Relaxed structures: P4/nmm LaOCl(001) on Fm-3m SrS(100)

5 cells of LaOCl(001) on 5 of SrS(100), with [1-20] along [01-3]; the film is strained by +3.9% and +3.9% in the plane and −4.3% along its normal. The learned potential PET-MAD placed the film on the substrate, for up to three pairs of terminations. DFT then relaxed up to 6 Å on each side of the interface, with the rest of the substrate held and the rest of the film rigid, and the same atoms of each slab alone.

The interface (30 Cl, 30 La, 30 O, 30 S and 30 Sr atoms), relaxed in r2SCAN+rVV10:
150
Lattice="4.2603 8.5205 0 -8.5205 4.2603 0 0 0 50.4" pbc="T T F"
S -8.517 4.264 7.041
S -4.257 4.264 7.041
S 0.004 4.264 7.041
S -4.257 8.524 7.041
S 0.004 8.524 7.041
Sr -2.126 2.133 7.087
Sr -6.387 6.393 7.087
Sr -2.126 6.393 7.087
Sr 2.134 6.393 7.087
Sr -2.126 10.653 7.087
S -2.127 2.134 10.045
Sr -8.516 4.264 10.029
Sr -4.255 4.264 10.029
Sr 0.005 4.264 10.029
S -6.387 6.395 10.045
S -2.127 6.395 10.045
S 2.133 6.395 10.045
Sr -4.255 8.524 10.029
Sr 0.005 8.524 10.029
S -2.127 10.655 10.045
S 0 0 13.051
Sr -2.13 2.13 13.051
S -4.26 4.26 13.051
S 0 4.26 13.051
Sr -6.39 6.39 13.051
Sr -2.13 6.39 13.051
Sr 2.13 6.39 13.051
S -4.26 8.521 13.051
S 0 8.521 13.051
Sr -2.13 10.651 13.051
Sr 0 0 16.064
S -2.13 2.13 16.064
Sr -4.26 4.26 16.064
Sr 0 4.26 16.064
S -6.39 6.39 16.064
S -2.13 6.39 16.064
S 2.13 6.39 16.064
Sr -4.26 8.521 16.064
Sr 0 8.521 16.064
S -2.13 10.651 16.064
Sr -2.115 2.137 19.085
S -4.255 4.246 19.075
S -0.008 4.271 19.073
Sr -6.392 6.389 19.066
Sr -2.147 6.38 19.085
Sr 2.137 6.373 19.085
S -4.249 8.526 19.073
S -0.002 8.52 19.064
S 4.247 8.512 19.075
Sr -2.14 10.665 19.086
Sr -0.001 8.518 21.945
S -6.391 6.389 21.985
S -2.107 2.119 22.114
Sr -4.267 4.241 22.06
Sr 0.001 4.272 22.06
S -2.156 6.396 22.113
S 2.117 6.362 22.11
Sr -4.248 8.514 22.06
Sr 4.242 8.521 22.061
S -2.126 10.672 22.117
Cl -4.002 3.19 25.118
Cl -0.298 5.261 25.113
Cl 3.197 8.217 25.116
Cl -3.253 8.771 25.115
Cl -6.42 6.349 25.371
La -0.85 2.522 26.495
La -3.466 5.933 26.498
La -0.027 8.489 26.529
La -5.993 9.309 26.497
La -2.583 11.926 26.496
O -2.156 4.229 27.627
O 1.255 6.802 27.587
O -1.713 7.206 27.587
O 1.658 9.77 27.589
O -1.309 10.173 27.588
O -4.288 10.618 27.627
O 0.388 0.815 27.69
O 0.822 3.811 27.688
O -5.136 4.642 27.689
O -4.703 7.639 27.687
La -3.856 2.959 28.761
La -0.458 5.496 28.761
La -6.419 6.357 28.786
La 2.964 8.057 28.761
La -3.019 8.919 28.761
Cl -0.879 2.522 30.069
Cl 2.529 5.079 30.069
Cl -3.436 5.931 30.069
Cl -0.027 8.487 30.069
Cl -2.584 11.895 30.069
Cl -3.862 2.948 31.815
Cl -0.454 5.504 31.815
Cl -6.418 6.356 31.815
Cl 2.954 8.06 31.815
Cl -3.01 8.912 31.815
La -0.882 2.523 33.11
La 2.526 5.08 33.11
La -3.438 5.932 33.11
La -0.03 8.488 33.11
La -2.586 11.896 33.11
O 0.396 0.818 34.241
O 0.82 3.802 34.238
O -2.16 4.227 34.241
O -5.144 4.654 34.238
O 1.248 6.783 34.241
O -1.736 7.21 34.238
O -4.716 7.635 34.241
O 1.672 9.766 34.238
O -1.308 10.191 34.241
O -4.292 10.618 34.238
La -3.862 2.952 35.367
La -0.454 5.508 35.367
La -6.418 6.36 35.367
La 2.954 8.064 35.367
La -3.01 8.916 35.367
Cl -0.879 2.522 36.663
Cl 2.529 5.079 36.663
Cl -3.436 5.931 36.663
Cl -0.027 8.487 36.663
Cl -2.584 11.895 36.663
Cl -3.862 2.948 38.408
Cl -0.454 5.504 38.408
Cl -6.418 6.356 38.408
Cl 2.954 8.06 38.408
Cl -3.01 8.912 38.408
La -0.882 2.524 39.731
La 2.526 5.08 39.731
La -3.438 5.932 39.731
La -0.03 8.488 39.731
La -2.586 11.896 39.731
O 0.4 0.817 40.848
O 0.824 3.8 40.847
O -2.156 4.225 40.848
O -5.141 4.652 40.847
O 1.252 6.782 40.848
O -1.732 7.209 40.847
O -4.712 7.633 40.848
O 1.676 9.765 40.847
O -1.304 10.19 40.848
O -4.289 10.617 40.847
La -3.862 2.95 41.974
La -0.453 5.506 41.974
La -6.418 6.358 41.974
La 2.955 8.062 41.974
La -3.01 8.914 41.974
Cl -0.881 2.518 43.337
Cl 2.527 5.074 43.337
Cl -3.437 5.926 43.337
Cl -0.029 8.482 43.337
Cl -2.585 11.89 43.337

The strained slab of P4/nmm LaOCl(001) alone (30 Cl, 30 La and 30 O atoms), relaxed in r2SCAN+rVV10:
90
Lattice="4.2603 8.5205 0 -8.5205 4.2603 0 0 0 32" pbc="T T F"
Cl -3.868 2.94 6.916
Cl -0.454 5.498 6.916
Cl -6.423 6.35 6.916
Cl 2.952 8.054 6.916
Cl -3.015 8.901 6.916
La -0.879 2.521 8.268
La 2.528 5.078 8.268
La -3.437 5.931 8.268
La -0.028 8.486 8.267
La -2.584 11.894 8.268
O 0.397 0.815 9.399
O 0.823 3.797 9.4
O -2.159 4.223 9.398
O -5.142 4.649 9.399
O 1.249 6.78 9.399
O -1.733 7.205 9.399
O -4.715 7.631 9.4
O 1.675 9.761 9.399
O -1.307 10.187 9.399
O -4.289 10.613 9.399
La -3.862 2.946 10.527
La -0.455 5.503 10.528
La -6.419 6.355 10.529
La 2.953 8.059 10.528
La -3.011 8.911 10.528
Cl -0.881 2.519 11.832
Cl 2.527 5.075 11.832
Cl -3.437 5.927 11.832
Cl -0.029 8.483 11.832
Cl -2.585 11.891 11.832
Cl -3.864 2.944 13.577
Cl -0.455 5.5 13.577
Cl -6.42 6.352 13.577
Cl 2.953 8.056 13.577
Cl -3.012 8.908 13.577
La -0.884 2.519 14.873
La 2.524 5.076 14.873
La -3.44 5.928 14.873
La -0.032 8.484 14.873
La -2.588 11.892 14.873
O 0.394 0.815 16.003
O 0.818 3.798 16
O -2.162 4.223 16.003
O -5.146 4.65 16
O 1.246 6.779 16.003
O -1.738 7.206 16
O -4.718 7.631 16.003
O 1.67 9.763 16
O -1.31 10.187 16.003
O -4.294 10.615 16
La -3.864 2.948 17.129
La -0.456 5.504 17.129
La -6.42 6.356 17.129
La 2.952 8.06 17.129
La -3.012 8.913 17.129
Cl -0.881 2.519 18.425
Cl 2.527 5.075 18.425
Cl -3.437 5.927 18.425
Cl -0.029 8.483 18.425
Cl -2.585 11.891 18.425
Cl -3.864 2.944 20.17
Cl -0.455 5.5 20.17
Cl -6.42 6.352 20.17
Cl 2.953 8.056 20.17
Cl -3.012 8.908 20.17
La -0.884 2.52 21.493
La 2.524 5.076 21.493
La -3.44 5.928 21.493
La -0.032 8.484 21.493
La -2.588 11.892 21.493
O 0.398 0.813 22.61
O 0.822 3.796 22.61
O -2.158 4.221 22.61
O -5.143 4.648 22.61
O 1.25 6.778 22.61
O -1.734 7.205 22.61
O -4.714 7.63 22.61
O 1.674 9.761 22.61
O -1.306 10.186 22.61
O -4.29 10.613 22.61
La -3.863 2.946 23.736
La -0.455 5.502 23.736
La -6.42 6.354 23.736
La 2.953 8.058 23.736
La -3.011 8.91 23.736
Cl -0.883 2.514 25.099
Cl 2.525 5.07 25.099
Cl -3.439 5.922 25.099
Cl -0.031 8.478 25.099
Cl -2.587 11.886 25.099
